Relaxed structures from a DFT study of CH3Cl adsorbed on Si-terminated MnP-type RhSi(011) (axes b < a < c)

They can include metastable forms and reference structures, such as a clean host or a free molecule. Learned potentials proposed many of the starting structures, and made any amorphous part.

A slab (CClH3Rh48Si48), relaxed in rev-vdW-DF2 with the first 48 atoms held:
101
Lattice="13.2151 0 0 -5.5688 11.9845 0 0 0 25" pbc="T T F"
Si 12.645 1.027 6
Si 5.431 1.414 6
Si 7.949 4.023 6
Si 0.735 4.41 6
Si 3.253 7.019 6
Si 9.255 7.406 6
Si -1.443 10.016 6
Si 4.559 10.403 6
Rh 10.353 0.718 6.726
Rh 1.421 2.201 6.726
Rh 5.657 3.714 6.726
Rh 9.94 5.197 6.726
Rh 0.961 6.71 6.726
Rh 5.244 8.194 6.726
Rh -3.735 9.707 6.726
Rh 0.548 11.19 6.726
Rh 3.475 0.243 6.992
Rh 7.711 1.756 6.992
Rh -1.221 3.239 6.992
Rh 3.015 4.752 6.992
Rh 7.298 6.235 6.992
Rh -1.681 7.748 6.992
Rh 2.602 9.231 6.992
Rh 6.838 10.744 6.992
Si 3.701 2.543 7.718
Si 9.702 2.93 7.718
Si -0.995 5.539 7.718
Si 5.006 5.926 7.718
Si 7.524 8.535 7.718
Si 0.31 8.922 7.718
Si 2.828 11.531 7.718
Si -4.386 11.918 7.718
Si 0.161 2.173 8.795
Si 6.162 2.559 8.795
Si 8.68 5.169 8.795
Si 1.466 5.556 8.795
Si 3.984 8.165 8.795
Si -3.23 8.552 8.795
Si -0.712 11.161 8.795
Si 5.289 11.548 8.795
Rh 6.848 0.35 9.521
Rh 11.084 1.863 9.521
Rh 2.152 3.346 9.521
Rh 6.388 4.859 9.521
Rh -2.544 6.343 9.521
Rh 1.692 7.856 9.521
Rh 5.975 9.339 9.521
Rh -3.004 10.852 9.521
Rh 4.223 1.396 9.727
Rh 8.442 2.92 9.731
Rh -0.472 4.392 9.731
Rh 3.745 5.915 9.732
Rh 8.046 7.387 9.729
Rh -0.95 8.912 9.733
Rh 3.35 10.384 9.731
Rh 7.568 11.91 9.729
Si 9.125 0.709 10.483
Si 1.931 1.083 10.48
Si 4.429 3.704 10.484
Si 10.449 4.08 10.483
Si -0.268 6.702 10.483
Si 5.753 7.076 10.486
Si 8.251 9.7 10.476
Si 1.057 10.073 10.481
Si 5.619 0.473 11.662
Si 11.71 0.798 11.665
Si 0.928 3.465 11.667
Si 7.015 3.799 11.665
Si 9.444 6.46 11.662
Si 2.321 6.792 11.664
Si 4.749 9.459 11.665
Si -2.385 9.796 11.672
Rh 3.322 0.178 12.255
Rh 7.715 1.588 12.268
Rh -1.375 3.17 12.263
Rh 3.019 4.58 12.268
Rh 7.143 6.169 12.267
Rh -1.678 7.582 12.272
Rh 2.447 9.164 12.264
Rh 6.843 10.569 12.261
Rh 0.718 1.169 12.495
Rh 5.022 2.648 12.505
Rh 9.242 4.17 12.505
Rh 0.325 5.643 12.503
Rh 4.545 7.169 12.506
Rh 8.842 8.634 12.482
Rh -0.152 10.163 12.505
Rh 4.148 11.635 12.504
Si 9.944 1.957 13.043
Si 2.717 2.342 13.049
Si 5.246 4.954 13.044
Si -1.977 5.347 13.043
Si 0.552 7.949 13.038
Si 1.844 11.341 13.041
Si 6.542 8.348 13.054
Si -4.151 10.946 13.079
H -1.524 11 15.117
H -1.915 9.256 15.384
Cl -3.8 10.667 15.711
C -2.035 10.275 15.765
H -1.723 10.366 16.81

A slab (CClH3Rh48Si48), relaxed in rev-vdW-DF2 with the first 48 atoms held:
101
Lattice="13.2151 0 0 -5.5688 11.9845 0 0 0 25" pbc="T T F"
Si 12.645 1.027 6
Si 5.431 1.414 6
Si 7.949 4.023 6
Si 0.735 4.41 6
Si 3.253 7.019 6
Si 9.255 7.406 6
Si -1.443 10.016 6
Si 4.559 10.403 6
Rh 10.353 0.718 6.726
Rh 1.421 2.201 6.726
Rh 5.657 3.714 6.726
Rh 9.94 5.197 6.726
Rh 0.961 6.71 6.726
Rh 5.244 8.194 6.726
Rh -3.735 9.707 6.726
Rh 0.548 11.19 6.726
Rh 3.475 0.243 6.992
Rh 7.711 1.756 6.992
Rh -1.221 3.239 6.992
Rh 3.015 4.752 6.992
Rh 7.298 6.235 6.992
Rh -1.681 7.748 6.992
Rh 2.602 9.231 6.992
Rh 6.838 10.744 6.992
Si 3.701 2.543 7.718
Si 9.702 2.93 7.718
Si -0.995 5.539 7.718
Si 5.006 5.926 7.718
Si 7.524 8.535 7.718
Si 0.31 8.922 7.718
Si 2.828 11.531 7.718
Si -4.386 11.918 7.718
Si 0.161 2.173 8.795
Si 6.162 2.559 8.795
Si 8.68 5.169 8.795
Si 1.466 5.556 8.795
Si 3.984 8.165 8.795
Si -3.23 8.552 8.795
Si -0.712 11.161 8.795
Si 5.289 11.548 8.795
Rh 6.848 0.35 9.521
Rh 11.084 1.863 9.521
Rh 2.152 3.346 9.521
Rh 6.388 4.859 9.521
Rh -2.544 6.343 9.521
Rh 1.692 7.856 9.521
Rh 5.975 9.339 9.521
Rh -3.004 10.852 9.521
Rh 4.223 1.395 9.731
Rh 8.442 2.92 9.731
Rh -0.473 4.392 9.731
Rh 3.745 5.915 9.729
Rh 8.048 7.388 9.729
Rh -0.95 8.913 9.731
Rh 3.351 10.384 9.732
Rh 7.569 11.909 9.727
Si 9.126 0.709 10.482
Si 1.929 1.084 10.483
Si 4.43 3.705 10.485
Si 10.449 4.08 10.483
Si -0.267 6.701 10.483
Si 5.756 7.076 10.477
Si 8.252 9.698 10.479
Si 1.059 10.072 10.484
Si 5.619 0.474 11.664
Si 11.712 0.802 11.661
Si 0.926 3.469 11.665
Si 7.014 3.799 11.665
Si 9.44 6.463 11.666
Si 2.315 6.793 11.662
Si 4.756 9.456 11.672
Si -2.38 9.792 11.666
Rh 3.319 0.175 12.267
Rh 7.716 1.588 12.265
Rh -1.375 3.172 12.268
Rh 3.021 4.583 12.267
Rh 7.138 6.167 12.264
Rh -1.678 7.58 12.264
Rh 2.451 9.165 12.271
Rh 6.845 10.579 12.254
Rh 0.722 1.177 12.505
Rh 5.023 2.649 12.506
Rh 9.241 4.171 12.505
Rh 0.324 5.646 12.505
Rh 4.54 7.162 12.481
Rh 8.84 8.636 12.497
Rh -0.152 10.164 12.503
Rh 4.149 11.635 12.507
Si 9.944 1.958 13.042
Si 2.718 2.352 13.044
Si -1.979 5.349 13.043
Si 0.55 7.952 13.043
Si -4.151 10.943 13.047
Si 1.844 11.341 13.041
Si 5.25 4.957 13.054
Si 6.541 8.342 13.077
H 6.054 10.871 15.125
H 4.409 10.22 15.482
Cl 6.104 8.568 15.696
C 5.455 10.252 15.805
H 5.557 10.565 16.848

A slab (CClH3Rh48Si48), relaxed in rev-vdW-DF2 with the first 48 atoms held:
101
Lattice="13.2151 0 0 -5.5688 11.9845 0 0 0 25" pbc="T T F"
Si 12.645 1.027 6
Si 5.431 1.414 6
Si 7.949 4.023 6
Si 0.735 4.41 6
Si 3.253 7.019 6
Si 9.255 7.406 6
Si -1.443 10.016 6
Si 4.559 10.403 6
Rh 10.353 0.718 6.726
Rh 1.421 2.201 6.726
Rh 5.657 3.714 6.726
Rh 9.94 5.197 6.726
Rh 0.961 6.71 6.726
Rh 5.244 8.194 6.726
Rh -3.735 9.707 6.726
Rh 0.548 11.19 6.726
Rh 3.475 0.243 6.992
Rh 7.711 1.756 6.992
Rh -1.221 3.239 6.992
Rh 3.015 4.752 6.992
Rh 7.298 6.235 6.992
Rh -1.681 7.748 6.992
Rh 2.602 9.231 6.992
Rh 6.838 10.744 6.992
Si 3.701 2.543 7.718
Si 9.702 2.93 7.718
Si -0.995 5.539 7.718
Si 5.006 5.926 7.718
Si 7.524 8.535 7.718
Si 0.31 8.922 7.718
Si 2.828 11.531 7.718
Si -4.386 11.918 7.718
Si 0.161 2.173 8.795
Si 6.162 2.559 8.795
Si 8.68 5.169 8.795
Si 1.466 5.556 8.795
Si 3.984 8.165 8.795
Si -3.23 8.552 8.795
Si -0.712 11.161 8.795
Si 5.289 11.548 8.795
Rh 6.848 0.35 9.521
Rh 11.084 1.863 9.521
Rh 2.152 3.346 9.521
Rh 6.388 4.859 9.521
Rh -2.544 6.343 9.521
Rh 1.692 7.856 9.521
Rh 5.975 9.339 9.521
Rh -3.004 10.852 9.521
Rh 4.224 1.395 9.729
Rh 8.442 2.921 9.731
Rh -0.473 4.392 9.733
Rh 3.746 5.916 9.727
Rh 8.046 7.388 9.732
Rh -0.95 8.912 9.731
Rh 3.35 10.384 9.731
Rh 7.568 11.908 9.729
Si 9.125 0.709 10.483
Si 1.933 1.084 10.477
Si 4.429 3.706 10.479
Si 10.45 4.079 10.484
Si -0.266 6.702 10.481
Si 5.752 7.076 10.484
Si 8.253 9.697 10.486
Si 1.058 10.072 10.483
Si 5.617 0.47 11.665
Si 11.707 0.801 11.662
Si 0.933 3.463 11.672
Si 7.012 3.8 11.667
Si 9.441 6.466 11.664
Si 2.321 6.793 11.662
Si 4.749 9.461 11.665
Si -2.378 9.791 11.665
Rh 3.315 0.174 12.262
Rh 7.714 1.588 12.263
Rh -1.372 3.171 12.272
Rh 3.021 4.586 12.255
Rh 7.142 6.166 12.268
Rh -1.676 7.579 12.264
Rh 2.448 9.164 12.268
Rh 6.845 10.575 12.267
Rh 0.718 1.17 12.482
Rh 5.017 2.642 12.495
Rh 9.24 4.171 12.503
Rh 0.325 5.643 12.505
Rh 4.545 7.168 12.505
Rh 8.846 8.641 12.506
Rh -0.152 10.163 12.504
Rh 4.147 11.637 12.505
Si 9.942 1.958 13.043
Si 5.239 4.949 13.049
Si -1.979 5.349 13.039
Si 0.552 7.949 13.041
Si 6.542 8.344 13.044
Si 1.845 11.341 13.043
Si 2.72 2.347 13.078
Si -4.141 10.949 13.054
H 1.828 4.801 15.121
H 0.333 3.827 15.41
Cl 2.317 2.552 15.707
C 1.336 4.07 15.777
H 1.327 4.394 16.822

A slab (CClH3Rh48Si48), relaxed in rev-vdW-DF2 with the first 48 atoms held:
101
Lattice="13.2151 0 0 -5.5688 11.9845 0 0 0 25" pbc="T T F"
Si 12.645 1.027 6
Si 5.431 1.414 6
Si 7.949 4.023 6
Si 0.735 4.41 6
Si 3.253 7.019 6
Si 9.255 7.406 6
Si -1.443 10.016 6
Si 4.559 10.403 6
Rh 10.353 0.718 6.726
Rh 1.421 2.201 6.726
Rh 5.657 3.714 6.726
Rh 9.94 5.197 6.726
Rh 0.961 6.71 6.726
Rh 5.244 8.194 6.726
Rh -3.735 9.707 6.726
Rh 0.548 11.19 6.726
Rh 3.475 0.243 6.992
Rh 7.711 1.756 6.992
Rh -1.221 3.239 6.992
Rh 3.015 4.752 6.992
Rh 7.298 6.235 6.992
Rh -1.681 7.748 6.992
Rh 2.602 9.231 6.992
Rh 6.838 10.744 6.992
Si 3.701 2.543 7.718
Si 9.702 2.93 7.718
Si -0.995 5.539 7.718
Si 5.006 5.926 7.718
Si 7.524 8.535 7.718
Si 0.31 8.922 7.718
Si 2.828 11.531 7.718
Si -4.386 11.918 7.718
Si 0.161 2.173 8.795
Si 6.162 2.559 8.795
Si 8.68 5.169 8.795
Si 1.466 5.556 8.795
Si 3.984 8.165 8.795
Si -3.23 8.552 8.795
Si -0.712 11.161 8.795
Si 5.289 11.548 8.795
Rh 6.848 0.35 9.521
Rh 11.084 1.863 9.521
Rh 2.152 3.346 9.521
Rh 6.388 4.859 9.521
Rh -2.544 6.343 9.521
Rh 1.692 7.856 9.521
Rh 5.975 9.339 9.521
Rh -3.004 10.852 9.521
Rh 4.224 1.396 9.731
Rh 8.441 2.919 9.732
Rh -0.473 4.391 9.729
Rh 3.746 5.916 9.733
Rh 8.046 7.388 9.731
Rh -0.951 8.913 9.729
Rh 3.351 10.384 9.727
Rh 7.569 11.908 9.731
Si 9.125 0.708 10.484
Si 1.93 1.084 10.483
Si 4.428 3.706 10.483
Si 10.449 4.08 10.486
Si -0.268 6.704 10.476
Si 5.753 7.077 10.481
Si 8.252 9.697 10.483
Si 1.059 10.072 10.48
Si 5.624 0.469 11.667
Si 11.711 0.803 11.665
Si 0.925 3.464 11.662
Si 7.018 3.796 11.664
Si 9.445 6.463 11.665
Si 2.311 6.8 11.672
Si 4.746 9.462 11.662
Si -2.378 9.786 11.665
Rh 3.322 0.174 12.263
Rh 7.715 1.584 12.268
Rh -1.376 3.173 12.268
Rh 3.018 4.586 12.273
Rh 7.143 6.168 12.264
Rh -1.676 7.573 12.261
Rh 2.449 9.166 12.255
Rh 6.843 10.576 12.268
Rh 0.723 1.175 12.505
Rh 5.021 2.647 12.503
Rh 9.241 4.173 12.506
Rh 0.323 5.638 12.482
Rh 4.544 7.167 12.505
Rh 8.844 8.639 12.504
Rh -0.155 10.158 12.495
Rh 4.149 11.637 12.505
Si 9.943 1.958 13.044
Si 2.719 2.351 13.043
Si 5.248 4.953 13.038
Si 6.54 8.345 13.041
Si -4.144 10.946 13.043
Si 1.844 11.33 13.049
Si -1.977 5.352 13.054
Si 0.545 7.95 13.079
H 3.174 8.002 15.114
H 2.779 6.259 15.376
Cl 0.898 7.674 15.709
C 2.662 7.277 15.761
H 2.976 7.365 16.805

A slab (CClH3Rh48Si48), relaxed in rev-vdW-DF2 with the first 48 atoms held:
101
Lattice="13.2151 0 0 -5.5688 11.9845 0 0 0 25" pbc="T T F"
Si 12.645 1.027 6
Si 5.431 1.414 6
Si 7.949 4.023 6
Si 0.735 4.41 6
Si 3.253 7.019 6
Si 9.255 7.406 6
Si -1.443 10.016 6
Si 4.559 10.403 6
Rh 10.353 0.718 6.726
Rh 1.421 2.201 6.726
Rh 5.657 3.714 6.726
Rh 9.94 5.197 6.726
Rh 0.961 6.71 6.726
Rh 5.244 8.194 6.726
Rh -3.735 9.707 6.726
Rh 0.548 11.19 6.726
Rh 3.475 0.243 6.992
Rh 7.711 1.756 6.992
Rh -1.221 3.239 6.992
Rh 3.015 4.752 6.992
Rh 7.298 6.235 6.992
Rh -1.681 7.748 6.992
Rh 2.602 9.231 6.992
Rh 6.838 10.744 6.992
Si 3.701 2.543 7.718
Si 9.702 2.93 7.718
Si -0.995 5.539 7.718
Si 5.006 5.926 7.718
Si 7.524 8.535 7.718
Si 0.31 8.922 7.718
Si 2.828 11.531 7.718
Si -4.386 11.918 7.718
Si 0.161 2.173 8.795
Si 6.162 2.559 8.795
Si 8.68 5.169 8.795
Si 1.466 5.556 8.795
Si 3.984 8.165 8.795
Si -3.23 8.552 8.795
Si -0.712 11.161 8.795
Si 5.289 11.548 8.795
Rh 6.848 0.35 9.521
Rh 11.084 1.863 9.521
Rh 2.152 3.346 9.521
Rh 6.388 4.859 9.521
Rh -2.544 6.343 9.521
Rh 1.692 7.856 9.521
Rh 5.975 9.339 9.521
Rh -3.004 10.852 9.521
Rh 4.222 1.396 9.73
Rh 8.441 2.92 9.73
Rh -0.476 4.388 9.725
Rh 3.746 5.918 9.728
Rh 8.044 7.388 9.73
Rh -0.948 8.907 9.735
Rh 3.35 10.385 9.732
Rh 7.57 11.909 9.733
Si 9.125 0.71 10.485
Si 1.929 1.086 10.481
Si 4.433 3.706 10.481
Si 10.445 4.085 10.477
Si -0.256 6.682 10.52
Si 5.752 7.078 10.485
Si 8.253 9.697 10.486
Si 1.056 10.073 10.482
Si 5.623 0.482 11.662
Si 11.712 0.807 11.662
Si 0.924 3.488 11.655
Si 7.017 3.806 11.663
Si 9.444 6.476 11.658
Si 2.315 6.802 11.661
Si 4.749 9.468 11.665
Si -2.376 9.793 11.661
Rh 3.32 0.183 12.264
Rh 7.719 1.596 12.269
Rh -1.376 3.181 12.253
Rh 3.03 4.591 12.255
Rh 7.145 6.177 12.268
Rh -1.672 7.587 12.28
Rh 2.447 9.173 12.27
Rh 6.845 10.585 12.271
Rh 0.722 1.19 12.509
Rh 5.026 2.656 12.508
Rh 9.241 4.178 12.502
Rh 4.544 7.174 12.506
Rh 8.845 8.647 12.511
Rh -0.152 10.178 12.503
Rh 4.152 11.644 12.509
Rh 0.338 5.655 12.585
Si 9.944 1.967 13.044
Si 2.725 2.358 13.026
Si 5.252 4.962 13.049
Si -1.989 5.362 13.036
Si 6.541 8.352 13.045
Si -4.143 10.956 13.043
Si 1.847 11.351 13.042
Si 0.547 7.979 13.05
H -0.088 2.84 15.073
Cl 0.938 4.96 15.384
C -0.017 3.529 15.924
H -1.01 3.876 16.225
H 0.517 3.076 16.765
